Relaxed structures from a DFT study of gaseous TiF3(NMe2); name: (dimethylamido)trifluorotitanium

They can include metastable forms and fragments. An ion may have rearranged or come apart. Learned potentials proposed many of the starting structures.

The cation of TiF3(NMe2) (2 C, 3 F, 6 H, 1 N and 1 Ti atoms, charge +1, doublet), relaxed in ωB97X-D3(BJ):
13
pbc="F F F"
Ti 1.221 0.605 1.282
F 2.736 0.304 0.528
F 0.858 2.267 1.534
F 0.916 -0.415 2.632
C -1.119 0.829 -0.731
N -0.135 -0.021 -0.114
C -0.09 -1.404 -0.518
H -2.064 0.282 -0.882
H -1.275 1.745 -0.147
H -0.737 1.112 -1.734
H -0.198 -1.488 -1.612
H 0.839 -1.89 -0.184
H -0.951 -1.926 -0.054

The anion of TiF3(NMe2) (2 C, 3 F, 6 H, 1 N and 1 Ti atoms, charge -1, doublet), relaxed in ωB97X-D3(BJ):
13
pbc="F F F"
Ti 1.216 0.597 1.227
F 2.802 0.885 0.28
F 0.51 2.162 2.005
F 1.284 -0.681 2.606
C -0.995 0.809 -0.807
N -0.106 -0.047 -0.068
C -0.215 -1.425 -0.467
H -2.064 0.518 -0.684
H -0.899 1.851 -0.458
H -0.792 0.801 -1.904
H 0.052 -1.588 -1.537
H 0.455 -2.055 0.142
H -1.248 -1.826 -0.336
